Relaxed structures from a DFT study of N2 adsorbed on bare W(110)

They can include metastable forms and reference structures, such as a clean host or a free molecule. Learned potentials proposed many of the starting structures, and made any amorphous part.

A slab (N2W64), relaxed in rev-vdW-DF2 with the first 32 atoms held:
66
Lattice="10.9873 0 0 -3.6624 10.3589 0 0 0 24.0792" pbc="T T F"
W 0.916 1.295 5.016
W 3.662 1.295 5.016
W 6.409 1.295 5.016
W 9.156 1.295 5.016
W 0 3.885 5.016
W 2.747 3.885 5.016
W 5.494 3.885 5.016
W 8.24 3.885 5.016
W -0.916 6.474 5.016
W 1.831 6.474 5.016
W 4.578 6.474 5.016
W 7.325 6.474 5.016
W -1.831 9.064 5.016
W 0.916 9.064 5.016
W 3.662 9.064 5.016
W 6.409 9.064 5.016
W 0 0 7.259
W 2.747 0 7.259
W 5.494 0 7.259
W 8.24 0 7.259
W -0.916 2.59 7.259
W 1.831 2.59 7.259
W 4.578 2.59 7.259
W 7.325 2.59 7.259
W -1.831 5.179 7.259
W 0.916 5.179 7.259
W 3.662 5.179 7.259
W 6.409 5.179 7.259
W -2.747 7.77 7.259
W 0 7.77 7.259
W 2.747 7.77 7.259
W 5.494 7.77 7.259
W 0.91 1.298 9.508
W 3.652 1.28 9.481
W 6.401 1.3 9.521
W 9.15 1.298 9.505
W 0 3.885 9.503
W 2.754 3.877 9.521
W 5.494 3.885 9.507
W 8.233 3.891 9.521
W -0.91 6.472 9.507
W 1.837 6.47 9.505
W 4.588 6.469 9.521
W 7.335 6.489 9.481
W -1.831 9.064 9.513
W 0.921 9.06 9.507
W 3.662 9.064 9.503
W 6.405 9.068 9.508
W 0.001 0 11.675
W 2.753 0.009 11.663
W 8.234 0.001 11.68
W 4.538 2.533 11.684
W -0.918 2.594 11.68
W 1.798 2.577 11.667
W 7.363 2.563 11.73
W -1.798 5.191 11.667
W 0.918 5.174 11.68
W 3.624 5.207 11.73
W 6.448 5.234 11.683
W 0 7.77 11.675
W 2.752 7.768 11.68
W 5.493 7.805 11.667
W 8.234 7.76 11.663
W 1.831 10.322 11.667
N 6.042 3.498 13.008
N 4.947 4.272 13.008

A slab (N2W64), relaxed in vdW-DF2 with the first 32 atoms held:
66
Lattice="11.2424 0 0 -3.7475 10.5994 0 0 0 24.6384" pbc="T T F"
W 0.937 1.325 5.133
W 3.747 1.325 5.133
W 6.558 1.325 5.133
W 9.369 1.325 5.133
W 0 3.975 5.133
W 2.811 3.975 5.133
W 5.622 3.975 5.133
W 8.431 3.975 5.133
W -0.937 6.625 5.133
W 1.873 6.625 5.133
W 4.684 6.625 5.133
W 7.495 6.625 5.133
W -1.874 9.274 5.133
W 0.937 9.274 5.133
W 3.747 9.274 5.133
W 6.558 9.274 5.133
W 0 0 7.427
W 2.811 0 7.427
W 5.622 0 7.427
W 8.431 0 7.427
W -0.937 2.65 7.427
W 1.873 2.65 7.427
W 4.684 2.65 7.427
W 7.495 2.65 7.427
W -1.874 5.299 7.427
W 0.937 5.299 7.427
W 3.747 5.299 7.427
W 6.558 5.299 7.427
W -2.811 7.95 7.427
W 0 7.95 7.427
W 2.811 7.95 7.427
W 5.622 7.95 7.427
W 0.929 1.328 9.733
W 3.736 1.308 9.703
W 6.548 1.33 9.747
W 9.359 1.331 9.731
W 0 3.975 9.727
W 2.819 3.967 9.747
W 5.622 3.975 9.728
W 8.423 3.982 9.747
W -0.929 6.622 9.732
W 1.883 6.618 9.731
W 4.695 6.619 9.747
W 7.507 6.641 9.703
W -1.874 9.274 9.737
W 0.943 9.268 9.732
W 3.747 9.274 9.727
W 6.552 9.28 9.733
W 2.812 0.002 11.939
W 1.835 2.629 11.941
W -1.835 5.319 11.941
W 8.43 7.947 11.939
W 5.627 7.993 11.941
W 1.868 10.555 11.941
W 8.42 0.005 11.957
W 11.24 0.002 11.953
W 4.626 2.568 11.953
W 7.535 2.622 12.007
W 10.298 2.658 11.957
W 0.944 5.291 11.957
W 3.707 5.328 12.007
W 6.615 5.38 11.952
W 0.003 7.948 11.953
W 2.821 7.945 11.957
N 6.17 3.587 13.294
N 5.073 4.363 13.294

A slab (N2W64), relaxed in RPBE with the first 32 atoms held:
66
Lattice="11.0749 0 0 -3.6916 10.4415 0 0 0 24.2712" pbc="T T F"
W 0.923 1.306 5.057
W 3.691 1.306 5.057
W 6.46 1.306 5.057
W 9.229 1.306 5.057
W 0 3.916 5.057
W 2.769 3.916 5.057
W 5.538 3.916 5.057
W 8.306 3.916 5.057
W -0.923 6.526 5.057
W 1.846 6.526 5.057
W 4.615 6.526 5.057
W 7.383 6.526 5.057
W -1.846 9.136 5.057
W 0.923 9.136 5.057
W 3.691 9.136 5.057
W 6.46 9.136 5.057
W 0 0 7.317
W 2.769 0 7.317
W 5.538 0 7.317
W 8.306 0 7.317
W -0.923 2.61 7.317
W 1.846 2.61 7.317
W 4.615 2.61 7.317
W 7.384 2.61 7.317
W -1.846 5.22 7.317
W 0.923 5.22 7.317
W 3.691 5.22 7.317
W 6.46 5.22 7.317
W -2.769 7.831 7.317
W 0 7.831 7.317
W 2.769 7.831 7.317
W 5.538 7.831 7.317
W 0.917 1.308 9.587
W 3.682 1.291 9.561
W 6.451 1.31 9.6
W 9.222 1.31 9.585
W 0 3.916 9.581
W 2.776 3.908 9.6
W 5.538 3.916 9.586
W 8.298 3.923 9.6
W -0.917 6.524 9.586
W 1.853 6.521 9.585
W 4.625 6.52 9.6
W 7.393 6.54 9.561
W -1.846 9.136 9.591
W 0.928 9.131 9.586
W 3.691 9.136 9.581
W 6.456 9.141 9.587
W 0.001 0 11.768
W 2.775 0.008 11.755
W 8.298 0.003 11.771
W 1.813 2.597 11.758
W 4.577 2.558 11.781
W 7.415 2.588 11.823
W 10.147 2.616 11.771
W -1.813 5.233 11.758
W 0.927 5.215 11.771
W 3.66 5.243 11.823
W 6.496 5.272 11.78
W 0 7.831 11.768
W 2.776 7.828 11.771
W 8.3 7.822 11.755
W 5.538 7.867 11.758
W 1.845 10.405 11.758
N 6.088 3.527 13.127
N 4.988 4.305 13.127
